Relaxed surfaces of Sc4SbS3 (Cmmm)

Miller indices refer to the conventional cell with roughly a = 7.6 Å, b = 10.8 Å, c = 3.8 Å. A slab's termination, or an adsorbate's site, needn't be the most stable one. Unless it was free, the lattice is the bulk crystal's, which may come from another functional.

A (201) slab (12 S, 4 Sb and 16 Sc atoms), relaxed in r2SCAN:
32
Lattice="7.6222 0 0 -0.0056 7.6222 0 0 0 23.2538" pbc="T T F"
Sb 6.659 6.664 7.073
S 2.821 2.823 7.431
S 6.635 2.813 7.638
Sc 4.674 4.677 7.637
S 2.808 6.637 7.638
Sc 0.995 0.996 7.856
Sc 4.653 0.963 7.853
Sc 0.96 4.654 7.853
Sc 2.704 2.706 10.112
S 4.759 0.93 10.336
Sc 6.773 2.739 10.289
Sb 4.73 4.734 10.335
S 0.926 4.76 10.336
Sc 6.741 6.746 10.31
Sc 2.734 6.775 10.289
S 0.916 0.916 10.355
Sc 0.876 0.877 12.943
Sb 2.886 2.889 12.919
S 6.69 2.863 12.918
S 2.858 6.693 12.918
S 6.701 6.706 12.899
Sc 4.883 0.847 12.964
Sc 0.844 4.883 12.964
Sc 4.913 4.916 13.142
Sc 6.657 2.968 15.401
Sc 6.622 6.627 15.398
Sc 2.963 6.659 15.401
S 4.808 0.986 15.615
Sc 2.943 2.945 15.617
S 0.982 4.809 15.615
S 4.796 4.799 15.823
Sb 0.958 0.958 16.18

A (010) slab (9 S, 3 Sb and 12 Sc atoms), relaxed in r2SCAN with the first 8 atoms held:
24
Lattice="3.7812 0 0 0 7.676 0 0 0 28.5072" pbc="T T F"
Sc 1.891 3.838 12.842
S 0 1.919 12.97
S 0 5.757 12.97
Sc 1.891 0 13.097
S 1.891 0 15.665
Sc 0 1.724 15.665
Sb 1.891 3.838 15.665
Sc 0 5.951 15.665
S 0 1.934 7.471
S 0 5.741 7.471
Sc 1.891 0 7.625
Sc 1.891 3.838 7.822
Sc 0 2.137 10.222
Sc 0 5.539 10.222
Sb 1.891 0 10.312
S 1.891 3.838 10.302
Sc 1.891 0 18.345
S 0 1.896 18.281
S 0 5.78 18.281
Sc 1.891 3.838 18.463
Sc 0 2.055 20.779
Sc 0 5.621 20.779
S 1.891 3.838 21.073
Sb 1.891 0 21.407
